Relaxed structures from a DFT study of Cu on Ge's site in Ge4Se3S (P-1)

They can include metastable forms and reference structures, such as a clean host or a free molecule. Learned potentials proposed many of the starting structures, and made any amorphous part.

A periodic cell (CuGe31S8Se24, charge -1), relaxed in r2SCAN+rVV10:
64
Lattice="-11.7588 0.0165 -0.0215 3.5389 -2.9523 -10.8487 -3.7098 -11.5476 0.0072" pbc="T T T"
Ge -6.971 -7.604 -9.551
Ge -5.89 -13.481 -9.521
Ge -9.334 -10.555 -9.461
Ge -1.069 -7.68 -9.526
Ge -4.549 -4.781 -9.455
Ge 1.345 -4.763 -9.463
Se -2.569 -13.816 -9.359
Ge -3.42 -10.6 -9.446
Se -0.06 -10.862 -9.331
Se -8.425 -13.805 -9.233
Se -5.944 -10.942 -9.247
Se -3.57 -8.061 -9.24
Se -9.45 -8.007 -9.235
Se -1.178 -5.152 -9.228
Se -7.061 -5.082 -9.207
Cu -12.23 -13.055 -8.71
S -8.862 -10.939 -7.082
S -2.966 -10.949 -7.093
Se -6.516 -8.009 -7.052
S -4.079 -5.166 -7.079
S -9.958 -5.102 -7.089
Se -0.659 -7.968 -7.022
Se -1.752 -2.226 -7.019
Ge -2.895 -13.397 -6.872
Ge -0.553 -10.55 -6.859
Ge -6.48 -10.553 -6.77
Se -7.509 -2.29 -6.824
Ge -8.738 -13.358 -6.727
Ge -4.007 -7.581 -6.743
Ge -9.908 -7.515 -6.741
Ge -7.558 -4.797 -6.7
Ge -1.694 -4.77 -6.748
Ge -4.338 -9.752 -4.157
Ge -10.213 -9.727 -4.154
Ge -7.905 -6.925 -4.159
Ge -2.032 -6.945 -4.165
Ge -11.313 -3.951 -4.165
Ge -8.945 -1.177 -4.245
Ge -3.111 -1.162 -4.178
Ge -5.439 -3.961 -4.13
Se -4.292 -12.296 -3.851
Se -11.276 -6.496 -3.865
Se -10.163 -12.26 -3.812
S -1.953 -9.355 -3.807
S -7.833 -9.34 -3.805
Se -5.394 -6.502 -3.84
S -8.933 -3.585 -3.802
S -3.055 -3.573 -3.8
Se -4.848 -9.381 -1.668
Se -10.763 -9.344 -1.67
Se -2.45 -6.461 -1.66
Se -11.846 -3.565 -1.668
Se -9.424 -0.679 -1.695
Se -3.542 -0.69 -1.664
Se -8.345 -6.446 -1.649
Se -5.98 -3.578 -1.644
Ge -13.287 -9.698 -1.445
Ge -7.362 -9.71 -1.421
Ge -8.501 -3.912 -1.428
Ge -2.601 -3.93 -1.422
Ge -4.939 -6.867 -1.321
Ge -10.84 -6.818 -1.35
Ge -6.044 -1.048 -1.319
Ge -0.167 -1.042 -1.348

A periodic cell (CuGe31S8Se24, charge +1), relaxed in r2SCAN+rVV10:
64
Lattice="-11.7588 0.0165 -0.0215 3.5389 -2.9523 -10.8487 -3.7098 -11.5476 0.0072" pbc="T T T"
Ge -6.969 -7.62 -9.628
Ge -5.867 -13.449 -9.498
Ge -9.315 -10.558 -9.476
Ge -1.078 -7.701 -9.465
Ge -4.53 -4.783 -9.477
Ge -3.412 -10.609 -9.398
Ge 1.314 -4.826 -9.446
Se -8.387 -13.806 -9.268
Se -9.447 -8.015 -9.263
Se -7.051 -5.1 -9.282
Se -2.608 -13.878 -9.236
Se -5.932 -10.93 -9.239
Se -0.041 -10.856 -9.219
Se -3.557 -8.086 -9.189
Se -1.191 -5.178 -9.178
Cu -12.213 -13.106 -9.023
S -8.853 -10.94 -7.09
Se -6.535 -7.993 -7.113
S -9.938 -5.131 -7.079
S -4.113 -5.143 -7.1
Se -7.524 -2.296 -7.062
S -2.971 -10.953 -7.043
Se -0.651 -7.986 -6.973
Se -1.804 -2.222 -7.001
Ge -8.776 -13.364 -6.772
Ge -12.331 -10.518 -6.764
Ge -9.878 -7.539 -6.759
Ge -7.549 -4.789 -6.8
Ge -2.969 -13.381 -6.748
Ge -6.485 -10.538 -6.744
Ge -4.05 -7.558 -6.686
Ge -1.738 -4.772 -6.678
Ge -10.219 -9.719 -4.162
Ge -7.89 -6.923 -4.172
Ge -11.299 -3.926 -4.159
Ge -8.984 -1.123 -4.158
Ge -4.347 -9.724 -4.127
Ge -2.008 -6.936 -4.11
Ge -5.431 -3.954 -4.147
Ge -3.099 -1.162 -4.145
Se -10.166 -12.26 -3.862
Se -11.251 -6.469 -3.86
Se -5.373 -6.507 -3.857
Se -4.293 -12.269 -3.822
S -7.831 -9.336 -3.814
S -1.958 -9.35 -3.785
S -3.049 -3.586 -3.785
S -8.917 -3.543 -3.831
Se -10.738 -9.344 -1.672
Se -8.322 -6.44 -1.683
Se -11.834 -3.563 -1.666
Se -5.952 -3.578 -1.653
Se -9.416 -0.672 -1.667
Se -3.55 -0.674 -1.653
Se -4.855 -9.37 -1.624
Se -2.451 -6.459 -1.617
Ge -8.465 -3.903 -1.462
Ge -13.268 -9.675 -1.427
Ge -7.375 -9.688 -1.439
Ge -10.818 -6.813 -1.357
Ge -2.588 -3.923 -1.409
Ge -6.046 -1.049 -1.371
Ge -4.955 -6.848 -1.349
Ge -0.169 -1.043 -1.32

A periodic cell (CuGe31S8Se24, charge -3), relaxed in r2SCAN+rVV10:
64
Lattice="-11.7588 0.0165 -0.0215 3.5389 -2.9523 -10.8487 -3.7098 -11.5476 0.0072" pbc="T T T"
Ge -7.009 -7.636 -9.709
Ge -5.818 -13.474 -9.616
Cu -11.825 -13.319 -9.57
Ge -1.035 -7.713 -9.624
Ge -3.396 -10.651 -9.517
Ge -9.392 -10.5 -9.468
Ge -4.476 -4.829 -9.481
Ge 1.318 -4.709 -9.48
Se -5.929 -10.957 -9.28
Se -0.092 -10.856 -9.26
Se -3.53 -8.102 -9.309
Se -9.474 -7.948 -9.265
Se -1.189 -5.153 -9.292
Se -2.504 -13.782 -9.241
Se -7.02 -5.133 -9.17
Se -8.316 -13.866 -9.099
Se -6.499 -8.017 -7.16
S -8.908 -10.857 -7.072
S -2.995 -10.933 -7.141
Se -0.636 -7.95 -7.092
S -4.054 -5.211 -7.12
S -9.995 -5.04 -7.088
Se -1.748 -2.257 -7.093
Se -7.676 -2.139 -7.131
Ge -6.496 -10.544 -6.772
Ge -0.614 -10.512 -6.76
Ge -3.99 -7.639 -6.797
Ge -1.665 -4.804 -6.787
Ge -2.945 -13.349 -6.732
Ge -9.896 -7.456 -6.728
Ge -7.66 -4.569 -6.604
Ge -9.033 -13.19 -6.382
Ge -4.237 -9.874 -4.371
Ge -1.983 -7.157 -4.289
Ge -7.88 -6.875 -4.207
Ge -2.998 -1.164 -4.188
Ge -10.263 -9.622 -4.106
Ge -5.401 -3.922 -4.129
Ge -12.939 -12.542 -4.035
Ge 0.338 -4.013 -4.032
Se -10.301 -12.214 -3.934
S -1.934 -9.479 -3.948
S -7.807 -9.28 -3.93
Se -11.231 -6.604 -3.924
Se -5.366 -6.453 -3.911
Se -4.266 -12.336 -3.846
S -3.038 -3.58 -3.805
S -9.038 -3.475 -3.844
Se -4.818 -9.416 -1.849
Se -2.407 -6.625 -1.752
Se -10.603 -9.402 -1.673
Se -8.321 -6.394 -1.726
Se -6.005 -3.511 -1.694
Se -3.555 -0.633 -1.716
Ge -7.377 -9.636 -1.556
Se -11.831 -3.702 -1.635
Ge -8.545 -3.865 -1.496
Se -9.356 -0.744 -1.451
Ge -4.876 -6.956 -1.406
Ge -10.808 -6.937 -1.403
Ge -2.502 -4.097 -1.416
Ge -6.054 -0.95 -1.438
Ge -11.616 -0.711 -0.297
Ge -13.396 -10.093 -0.205

A periodic cell (CuGe31S8Se24, charge -2, atomic moments summing to 0.6 μB), relaxed in r2SCAN+rVV10:
64
Lattice="-11.7588 0.0165 -0.0215 3.5389 -2.9523 -10.8487 -3.7098 -11.5476 0.0072" pbc="T T T"
Cu -11.825 -13.305 -9.724
Ge -6.975 -7.694 -9.67
Ge -5.768 -13.464 -9.601
Ge -1.034 -7.719 -9.617
Ge -3.422 -10.629 -9.506
Ge -4.442 -4.847 -9.469
Ge 1.326 -4.7 -9.475
Ge -9.43 -10.514 -9.448
Se -2.485 -13.781 -9.28
Se -5.947 -10.948 -9.262
Se -0.119 -10.861 -9.276
Se -3.535 -8.087 -9.29
Se -9.454 -7.979 -9.255
Se -1.161 -5.158 -9.292
Se -6.995 -5.167 -9.194
Se -8.265 -13.868 -9.113
Se -7.66 -2.155 -7.236
S -2.988 -10.929 -7.133
S -8.92 -10.839 -7.08
Se -6.509 -8.001 -7.13
Se -0.652 -7.956 -7.082
S -4.042 -5.188 -7.109
S -9.985 -5.063 -7.109
Se -1.734 -2.248 -7.073
Ge -2.919 -13.348 -6.778
Ge -6.501 -10.535 -6.765
Ge -0.606 -10.521 -6.778
Ge -3.992 -7.618 -6.78
Ge -1.645 -4.795 -6.781
Ge -9.903 -7.476 -6.731
Ge -7.638 -4.576 -6.658
Ge -9.054 -13.174 -6.381
Ge -4.243 -9.86 -4.331
Ge -2.013 -7.138 -4.254
Ge -7.924 -6.898 -4.182
Ge -5.396 -3.946 -4.154
Ge -2.958 -1.191 -4.196
Ge -12.908 -12.578 -4.09
Ge -10.348 -9.612 -4.064
Ge 0.325 -3.946 -4.029
Se -10.279 -12.197 -3.945
S -1.959 -9.454 -3.877
S -7.888 -9.295 -3.885
Se -11.266 -6.541 -3.908
Se -5.391 -6.473 -3.91
S -9.038 -3.488 -3.85
Se -4.232 -12.321 -3.774
S -3.026 -3.611 -3.814
Se -4.868 -9.395 -1.819
Se -2.443 -6.575 -1.731
Se -8.36 -6.401 -1.704
Se -5.989 -3.537 -1.711
Se -3.521 -0.653 -1.734
Se -10.729 -9.367 -1.583
Se -11.841 -3.634 -1.59
Ge -7.376 -9.66 -1.518
Ge -8.527 -3.874 -1.495
Se -9.292 -0.775 -1.491
Ge -10.871 -6.867 -1.394
Ge -4.919 -6.92 -1.404
Ge -2.543 -4.043 -1.414
Ge -6.008 -1.001 -1.449
Ge -11.575 -0.864 -0.403
Ge -13.224 -10.102 -0.277

A periodic cell (CuGe31S8Se24, atomic moments summing to 0.7 μB), relaxed in r2SCAN+rVV10:
64
Lattice="-11.7588 0.0165 -0.0215 3.5389 -2.9523 -10.8487 -3.7098 -11.5476 0.0072" pbc="T T T"
Ge -6.965 -7.621 -9.596
Ge -5.887 -13.458 -9.521
Ge -9.305 -10.559 -9.465
Ge -1.076 -7.689 -9.494
Ge -4.545 -4.785 -9.468
Ge 1.337 -4.813 -9.454
Ge -3.417 -10.606 -9.424
Se -2.567 -13.869 -9.284
Se -7.063 -5.095 -9.251
Se -8.413 -13.809 -9.246
Se -5.94 -10.931 -9.239
Se -0.026 -10.858 -9.249
Se -3.563 -8.077 -9.21
Se -9.441 -8.015 -9.246
Se -1.179 -5.168 -9.202
Cu -12.167 -13.112 -8.948
S -8.854 -10.938 -7.082
S -2.96 -10.949 -7.071
Se -6.527 -8.002 -7.087
S -4.093 -5.155 -7.093
S -9.944 -5.119 -7.082
Se -0.651 -7.973 -6.996
Se -7.516 -2.289 -6.967
Se -1.774 -2.226 -7.021
Ge -2.934 -13.387 -6.8
Ge -12.318 -10.51 -6.799
Ge -6.48 -10.547 -6.751
Ge -7.55 -4.788 -6.758
Ge -8.761 -13.361 -6.742
Ge -4.03 -7.571 -6.713
Ge -9.886 -7.526 -6.747
Ge -1.711 -4.77 -6.712
Ge -10.23 -9.723 -4.155
Ge -7.899 -6.925 -4.166
Ge -3.104 -1.171 -4.166
Ge -8.978 -1.142 -4.189
Ge -4.351 -9.734 -4.14
Ge -2.019 -6.947 -4.139
Ge -5.438 -3.964 -4.142
Ge 0.444 -3.954 -4.143
Se -11.263 -6.48 -3.858
Se -10.173 -12.262 -3.839
Se -4.294 -12.277 -3.832
S -1.964 -9.358 -3.79
S -7.845 -9.338 -3.812
Se -5.383 -6.509 -3.849
S -8.933 -3.559 -3.817
S -3.057 -3.587 -3.795
Se -10.757 -9.341 -1.665
Se -8.344 -6.443 -1.672
Se -11.843 -3.563 -1.668
Se -5.96 -3.582 -1.652
Se -9.43 -0.674 -1.682
Se -3.55 -0.678 -1.671
Se -4.855 -9.372 -1.641
Se -2.459 -6.456 -1.646
Ge -13.283 -9.687 -1.428
Ge -7.374 -9.693 -1.436
Ge -10.839 -6.815 -1.352
Ge -8.48 -3.908 -1.446
Ge -2.597 -3.924 -1.417
Ge -4.958 -6.851 -1.34
Ge -6.044 -1.054 -1.344
Ge -0.174 -1.045 -1.327

A periodic cell (CuGe31S8Se24, charge -1), relaxed in r2SCAN+rVV10:
64
Lattice="-11.7588 0.0165 -0.0215 3.5389 -2.9523 -10.8487 -3.7098 -11.5476 0.0072" pbc="T T T"
Ge -11.745 -13.443 -9.589
Ge -5.877 -13.445 -9.504
Ge -9.276 -10.572 -9.469
Ge -6.95 -7.676 -9.497
Se 0.006 -10.971 -9.354
Ge -1.028 -7.674 -9.393
Ge -4.509 -4.824 -9.418
Ge 1.356 -4.764 -9.408
Ge -3.435 -10.62 -9.312
Se -8.37 -13.837 -9.213
Se -2.491 -13.781 -9.212
Se -5.989 -10.911 -9.225
Se -3.553 -8.052 -9.219
Se -9.448 -8.031 -9.227
Se -7.026 -5.153 -9.196
Se -1.162 -5.122 -9.212
Cu -1.114 -10.192 -7.475
S -8.898 -10.926 -7.079
S -9.939 -5.12 -7.067
Se -7.621 -2.151 -7.068
S -3.124 -10.933 -6.952
Se -6.505 -8.013 -7.001
S -4.05 -5.172 -7.049
Se -1.743 -2.226 -7.008
Se -0.613 -7.959 -6.906
Ge -8.823 -13.323 -6.724
Ge -2.933 -13.297 -6.693
Ge -6.504 -10.567 -6.74
Ge -9.891 -7.552 -6.719
Ge -3.983 -7.595 -6.736
Ge -1.662 -4.773 -6.726
Ge -7.568 -4.686 -6.716
Ge -4.327 -9.763 -4.18
Ge -1.993 -6.983 -4.203
Ge -9.04 -1.118 -4.152
Ge -10.24 -9.68 -4.125
Ge -7.882 -6.911 -4.138
Ge -11.32 -3.96 -4.148
Ge -5.443 -3.977 -4.13
Ge -3.125 -1.171 -4.148
Se -4.32 -12.303 -3.814
Se -10.215 -12.246 -3.849
S -1.945 -9.385 -3.794
S -7.855 -9.327 -3.779
Se -11.243 -6.498 -3.833
Se -5.376 -6.502 -3.799
S -3.062 -3.578 -3.786
S -8.938 -3.528 -3.806
Se -4.862 -9.393 -1.674
Se -2.426 -6.469 -1.676
Se -10.766 -9.332 -1.635
Se -8.333 -6.437 -1.629
Se -11.841 -3.581 -1.648
Se -5.971 -3.563 -1.643
Se -9.444 -0.673 -1.64
Se -3.566 -0.678 -1.645
Ge -13.295 -9.674 -1.435
Ge -7.379 -9.693 -1.407
Ge -2.596 -3.954 -1.408
Ge -8.483 -3.911 -1.428
Ge -6.07 -1.034 -1.358
Ge -4.898 -6.88 -1.261
Ge -10.837 -6.804 -1.312
Ge -0.18 -1.069 -1.301

A periodic cell (CuGe31S8Se24, charge +1), relaxed in r2SCAN+rVV10:
64
Lattice="-11.7588 0.0165 -0.0215 3.5389 -2.9523 -10.8487 -3.7098 -11.5476 0.0072" pbc="T T T"
Ge -11.747 -13.44 -9.475
Ge -5.916 -13.442 -9.549
Ge -6.98 -7.667 -9.5
Ge -1.058 -7.641 -9.469
Ge -9.303 -10.589 -9.387
Ge -3.497 -10.598 -9.409
Ge -4.549 -4.817 -9.446
Ge 1.363 -4.782 -9.408
Se -6.036 -10.903 -9.27
Se -3.575 -8.042 -9.269
Se -1.165 -5.112 -9.276
Se -8.414 -13.821 -9.218
Se -2.481 -13.803 -9.217
Se -0.002 -10.987 -9.181
Se -9.469 -8.06 -9.19
Se -7.062 -5.134 -9.157
Cu -1.114 -10.186 -7.285
S -4.061 -5.171 -7.074
S -9.962 -5.117 -7.055
S -3.143 -10.967 -7.044
S -8.87 -10.937 -7.032
Se -6.517 -8.031 -7.005
Se -0.619 -7.941 -6.966
Se -7.636 -2.182 -6.994
Se -1.757 -2.246 -7.044
Ge -6.467 -10.579 -6.768
Ge -3.997 -7.59 -6.774
Ge -1.679 -4.792 -6.776
Ge -8.815 -13.345 -6.718
Ge -2.964 -13.323 -6.695
Ge -9.895 -7.535 -6.682
Ge -7.589 -4.725 -6.662
Ge -5.407 -3.963 -4.152
Ge -3.091 -1.166 -4.157
Ge -10.224 -9.687 -4.125
Ge -4.315 -9.734 -4.142
Ge -1.995 -6.969 -4.142
Ge -7.875 -6.926 -4.133
Ge -11.323 -3.934 -4.125
Ge -9.018 -1.113 -4.129
Se -5.352 -6.507 -3.861
Se -4.282 -12.287 -3.827
Se -10.196 -12.241 -3.847
S -1.924 -9.38 -3.787
S -7.83 -9.337 -3.814
Se -11.243 -6.488 -3.833
S -3.018 -3.582 -3.804
S -8.944 -3.535 -3.804
Se -5.939 -3.582 -1.67
Se -3.528 -0.677 -1.667
Se -10.744 -9.354 -1.632
Se -4.848 -9.356 -1.641
Se -2.441 -6.458 -1.627
Se -8.314 -6.445 -1.638
Se -11.838 -3.576 -1.615
Se -9.426 -0.672 -1.623
Ge -13.274 -9.677 -1.429
Ge -7.369 -9.685 -1.436
Ge -4.936 -6.827 -1.352
Ge -8.455 -3.907 -1.43
Ge -2.595 -3.933 -1.427
Ge -6.032 -1.047 -1.363
Ge -10.819 -6.823 -1.335
Ge -0.166 -1.062 -1.33

A periodic cell (CuGe31S8Se24, charge -3), relaxed in r2SCAN+rVV10:
64
Lattice="-11.7588 0.0165 -0.0215 3.5389 -2.9523 -10.8487 -3.7098 -11.5476 0.0072" pbc="T T T"
Ge -11.828 -13.266 -9.758
Ge -5.965 -13.369 -9.602
Ge -9.42 -10.525 -9.523
Ge -6.974 -7.63 -9.502
Ge -4.596 -4.782 -9.459
Ge -1.012 -7.674 -9.405
Ge 1.37 -4.762 -9.371
Ge -3.441 -10.614 -9.311
Se -8.442 -13.801 -9.15
Se -2.531 -13.778 -9.23
Se -3.526 -8.059 -9.178
Se -1.151 -5.123 -9.201
Se -6.004 -10.876 -9.138
Se -0.084 -10.882 -9.097
Se -9.455 -8.013 -9.138
Se -7.072 -5.118 -9.091
S -4.039 -5.167 -7.068
Se -7.602 -2.223 -7.056
S -8.868 -10.952 -7.038
S -3.035 -10.914 -6.984
Se -6.478 -8.003 -6.992
S -10.004 -5.059 -6.994
Se -1.775 -2.237 -7.042
Se -0.649 -7.99 -6.928
Ge -2.999 -13.277 -6.726
Cu -0.712 -10.515 -6.651
Ge -3.953 -7.569 -6.696
Ge -1.661 -4.767 -6.705
Ge -6.436 -10.517 -6.603
Ge -9.958 -7.5 -6.588
Ge -5.065 -1.841 -6.64
Ge -7.649 -4.724 -6.496
Ge -10.497 -10.166 -5.259
Ge -12.392 -12.413 -5.114
Ge -6.819 -12.637 -4.061
Ge -7.85 -7.047 -4.077
Ge -1.981 -7.007 -4.062
Ge -11.223 -4.066 -4.149
Ge -5.441 -3.938 -4.079
Se -10.111 -12.334 -4.013
Ge -4.34 -9.697 -4.004
S -8.911 -3.801 -3.886
S -7.601 -9.355 -3.827
Se -11.249 -6.606 -3.769
Se -5.331 -6.453 -3.758
Se -4.308 -12.238 -3.738
S -3.064 -3.521 -3.738
S -1.95 -9.359 -3.629
Se -9.401 -0.687 -1.671
Se -10.722 -9.44 -1.584
Se -8.283 -6.564 -1.556
Se -2.416 -6.402 -1.563
Ge -8.548 -3.988 -1.583
Se -11.8 -3.587 -1.624
Se -6.028 -3.521 -1.635
Se -3.639 -0.638 -1.606
Ge -7.442 -9.611 -1.524
Se -4.841 -9.316 -1.503
Ge -6.184 -0.939 -1.461
Ge -2.552 -3.871 -1.379
Ge -13.176 -9.78 -1.256
Ge -10.776 -6.982 -1.238
Ge -4.913 -6.78 -1.244
Ge -0.049 -1.076 -1.249

A periodic cell (CuGe31S8Se24, charge -2, atomic moments summing to 0.6 μB), relaxed in r2SCAN+rVV10:
64
Lattice="-11.7588 0.0165 -0.0215 3.5389 -2.9523 -10.8487 -3.7098 -11.5476 0.0072" pbc="T T T"
Ge -11.846 -13.263 -9.751
Ge -5.952 -13.364 -9.596
Ge -9.438 -10.528 -9.503
Ge -6.955 -7.644 -9.508
Ge -1.024 -7.694 -9.405
Ge -4.572 -4.78 -9.448
Ge 1.362 -4.783 -9.383
Ge -3.434 -10.61 -9.291
Se -8.433 -13.79 -9.16
Se -2.537 -13.791 -9.195
Se -3.535 -8.059 -9.167
Se -9.456 -8.004 -9.163
Se -1.15 -5.14 -9.192
Se -5.996 -10.878 -9.131
Se -7.055 -5.127 -9.116
Se -0.089 -10.895 -9
S -4.038 -5.16 -7.064
Se -7.588 -2.262 -7.067
S -8.845 -10.951 -7.016
Se -6.486 -7.991 -6.996
S -9.971 -5.123 -7.004
Se -1.749 -2.237 -7.034
S -3.036 -10.925 -6.947
Se -0.647 -7.987 -6.917
Ge -2.992 -13.275 -6.713
Ge -3.962 -7.563 -6.682
Ge -9.954 -7.524 -6.655
Ge -1.655 -4.773 -6.695
Ge -5.052 -1.859 -6.652
Ge -6.411 -10.506 -6.591
Cu -0.739 -10.471 -6.566
Ge -7.6 -4.773 -6.537
Ge -10.372 -10.175 -5.185
Ge -12.393 -12.568 -5.042
Ge -11.27 -4.029 -4.158
Ge -7.881 -7.009 -4.112
Ge -5.432 -3.949 -4.082
Ge -3.084 -1.1 -4.073
Se -10.082 -12.393 -3.996
Ge -4.344 -9.708 -4.002
Ge -1.999 -6.973 -4.049
S -7.708 -9.341 -3.875
S -8.928 -3.678 -3.937
Se -11.252 -6.568 -3.772
Se -5.349 -6.471 -3.769
Se -4.29 -12.249 -3.734
S -3.055 -3.528 -3.734
S -1.979 -9.336 -3.642
Se -9.39 -0.677 -1.743
Se -10.734 -9.424 -1.64
Se -8.32 -6.499 -1.601
Ge -8.541 -3.914 -1.596
Se -11.792 -3.59 -1.629
Se -6.012 -3.525 -1.63
Se -3.624 -0.617 -1.61
Ge -7.488 -9.602 -1.548
Se -4.881 -9.314 -1.507
Se -2.443 -6.414 -1.546
Ge -2.551 -3.877 -1.373
Ge -6.156 -0.949 -1.434
Ge -13.177 -9.772 -1.28
Ge -10.8 -6.961 -1.256
Ge -4.95 -6.778 -1.254
Ge -0.03 -1.078 -1.248

A periodic cell (CuGe31S8Se24, atomic moments summing to 0.7 μB), relaxed in r2SCAN+rVV10:
64
Lattice="-11.7588 0.0165 -0.0215 3.5389 -2.9523 -10.8487 -3.7098 -11.5476 0.0072" pbc="T T T"
Ge -11.737 -13.436 -9.52
Ge -5.899 -13.439 -9.531
Ge -6.961 -7.666 -9.498
Ge -1.044 -7.644 -9.459
Ge -9.294 -10.586 -9.419
Ge -3.477 -10.611 -9.373
Ge -4.527 -4.819 -9.434
Ge 1.364 -4.78 -9.414
Se -8.392 -13.828 -9.212
Se -2.476 -13.8 -9.217
Se -0.003 -10.975 -9.238
Se -6.02 -10.902 -9.245
Se -9.452 -8.055 -9.207
Se -3.559 -8.05 -9.237
Se -7.041 -5.136 -9.174
Se -1.164 -5.112 -9.246
Cu -1.087 -10.203 -7.309
S -4.054 -5.169 -7.063
S -9.942 -5.113 -7.065
S -3.126 -10.972 -7.011
S -8.881 -10.924 -7.049
Se -6.516 -8.021 -7.002
Se -0.602 -7.946 -6.959
Se -7.634 -2.175 -7.024
Se -1.748 -2.243 -7.03
Ge -3.992 -7.59 -6.752
Ge -8.823 -13.33 -6.718
Ge -2.944 -13.324 -6.698
Ge -6.48 -10.571 -6.746
Ge -9.885 -7.536 -6.705
Ge -1.668 -4.783 -6.75
Ge -7.572 -4.716 -6.682
Ge -4.327 -9.745 -4.155
Ge -1.994 -6.971 -4.165
Ge -3.112 -1.169 -4.151
Ge -10.236 -9.69 -4.139
Ge -7.886 -6.923 -4.139
Ge -5.428 -3.967 -4.139
Ge -11.325 -3.941 -4.14
Ge -9.02 -1.119 -4.147
Se -4.305 -12.29 -3.822
Se -10.201 -12.246 -3.841
S -1.937 -9.38 -3.799
S -7.846 -9.336 -3.802
Se -11.243 -6.486 -3.833
Se -5.371 -6.504 -3.833
S -3.043 -3.58 -3.798
S -8.945 -3.535 -3.804
Se -4.858 -9.368 -1.656
Se -2.441 -6.465 -1.651
Se -5.955 -3.578 -1.653
Se -3.549 -0.677 -1.656
Se -10.758 -9.351 -1.644
Se -8.328 -6.432 -1.639
Se -11.84 -3.58 -1.636
Se -9.436 -0.664 -1.643
Ge -13.286 -9.671 -1.439
Ge -7.379 -9.688 -1.423
Ge -8.47 -3.901 -1.424
Ge -2.596 -3.94 -1.421
Ge -6.052 -1.048 -1.353
Ge -10.829 -6.821 -1.328
Ge -4.929 -6.845 -1.314
Ge -0.172 -1.066 -1.32

A periodic cell (CuGe31S8Se24, charge -1), relaxed in r2SCAN+rVV10:
64
Lattice="-11.7588 0.0165 -0.0215 3.5389 -2.9523 -10.8487 -3.7098 -11.5476 0.0072" pbc="T T T"
Ge -6.98 -7.613 -9.558
Ge -11.75 -13.436 -9.532
Ge -5.912 -13.423 -9.537
Ge -9.312 -10.547 -9.469
Ge -1.089 -7.655 -9.543
Ge 1.347 -4.809 -9.459
Ge -4.587 -4.734 -9.504
Ge -3.433 -10.572 -9.441
Se -8.407 -13.76 -9.183
Se -2.503 -13.823 -9.238
Se -5.957 -10.9 -9.222
Se -0.072 -10.905 -9.23
Se -9.47 -8.011 -9.243
Se -3.581 -8.039 -9.238
Se -7.088 -5.101 -9.182
Se -1.179 -5.134 -9.241
S -8.873 -10.88 -7.082
S -2.98 -10.939 -7.079
S -9.996 -5.122 -7.085
S -4.086 -5.138 -7.103
Se -6.535 -7.967 -7.049
Se -0.662 -8.009 -7.036
Se -7.658 -2.165 -7.024
Se -1.728 -2.217 -7.039
Ge -12.341 -10.54 -6.757
Ge -2.914 -13.374 -6.734
Ge -8.849 -13.291 -6.665
Ge -6.491 -10.502 -6.732
Ge -9.912 -7.535 -6.73
Ge -4.021 -7.536 -6.737
Ge -1.71 -4.762 -6.745
Ge -7.621 -4.697 -6.671
Ge -10.257 -9.753 -4.159
Ge -11.291 -3.95 -4.173
Ge -6.785 -12.666 -4.147
Ge -4.344 -9.753 -4.141
Ge -2.042 -6.964 -4.146
Ge -7.942 -6.915 -4.143
Ge -5.452 -3.92 -4.145
Se -10.153 -12.255 -3.961
Se -11.294 -6.51 -3.859
Se -5.416 -6.474 -3.876
S -8.936 -3.685 -3.915
Se -4.243 -12.278 -3.821
S -1.975 -9.368 -3.776
S -7.863 -9.332 -3.832
S -3.062 -3.542 -3.824
Cu -8.556 -1.566 -3.378
Se -10.782 -9.375 -1.657
Se -4.905 -9.325 -1.666
Se -2.489 -6.431 -1.659
Se -11.843 -3.563 -1.669
Se -5.982 -3.57 -1.67
Se -3.53 -0.683 -1.662
Se -8.336 -6.498 -1.64
Ge -8.532 -3.93 -1.556
Ge -7.419 -9.687 -1.466
Ge -2.604 -3.898 -1.46
Ge -6.059 -1.016 -1.481
Se -9.511 -0.606 -1.502
Ge -13.31 -9.659 -1.402
Ge -10.841 -6.854 -1.357
Ge -4.988 -6.798 -1.375
Ge -0.205 -1.052 -1.298

A periodic cell (CuGe31S8Se24, charge +1), relaxed in r2SCAN+rVV10:
64
Lattice="-11.7588 0.0165 -0.0215 3.5389 -2.9523 -10.8487 -3.7098 -11.5476 0.0072" pbc="T T T"
Ge -11.779 -13.426 -9.532
Ge -5.931 -13.411 -9.507
Ge -9.351 -10.546 -9.454
Ge -1.124 -7.657 -9.529
Ge -6.986 -7.62 -9.519
Ge -3.484 -10.563 -9.428
Ge -4.568 -4.777 -9.435
Ge 1.311 -4.792 -9.446
Se -9.483 -8.006 -9.271
Se -8.432 -13.788 -9.226
Se -2.53 -13.797 -9.247
Se -6.013 -10.881 -9.202
Se -0.111 -10.905 -9.241
Se -3.623 -8.024 -9.211
Se -7.081 -5.102 -9.239
Se -1.211 -5.129 -9.219
S -8.923 -10.881 -7.083
S -3.004 -10.928 -7.068
S -9.995 -5.118 -7.095
S -4.12 -5.114 -7.055
Se -6.594 -7.96 -7.014
Se -0.678 -8.005 -7.025
Se -7.698 -2.169 -7.012
Se -1.785 -2.212 -7.008
Ge -2.963 -13.351 -6.754
Ge -9.928 -7.544 -6.756
Ge -8.875 -13.301 -6.721
Ge -0.609 -10.557 -6.739
Ge -6.536 -10.507 -6.709
Ge -4.07 -7.529 -6.722
Ge -1.731 -4.75 -6.725
Ge -7.62 -4.719 -6.714
Ge -10.212 -9.721 -4.165
Ge -4.349 -9.717 -4.171
Ge -2.025 -6.928 -4.182
Ge -11.282 -3.966 -4.206
Ge -7.914 -6.914 -4.091
Ge -5.446 -3.921 -4.104
Ge -3.099 -1.126 -4.104
Se -4.259 -12.263 -3.9
Se -10.076 -12.224 -3.871
Se -11.271 -6.51 -3.875
S -8.93 -3.715 -3.85
S -7.84 -9.335 -3.796
S -1.968 -9.335 -3.842
Se -5.398 -6.471 -3.84
S -3.052 -3.543 -3.824
Cu -8.488 -1.578 -3.659
Se -9.464 -0.608 -1.751
Se -4.849 -9.352 -1.668
Se -2.448 -6.444 -1.681
Se -11.812 -3.547 -1.693
Se -10.781 -9.364 -1.648
Se -8.335 -6.514 -1.577
Se -5.952 -3.585 -1.611
Se -3.461 -0.693 -1.601
Ge -13.289 -9.68 -1.511
Ge -8.49 -3.976 -1.479
Ge -2.573 -3.899 -1.451
Ge -7.365 -9.693 -1.42
Ge -10.851 -6.846 -1.368
Ge -5.984 -1.047 -1.374
Ge -0.141 -1.04 -1.428
Ge -4.943 -6.817 -1.334
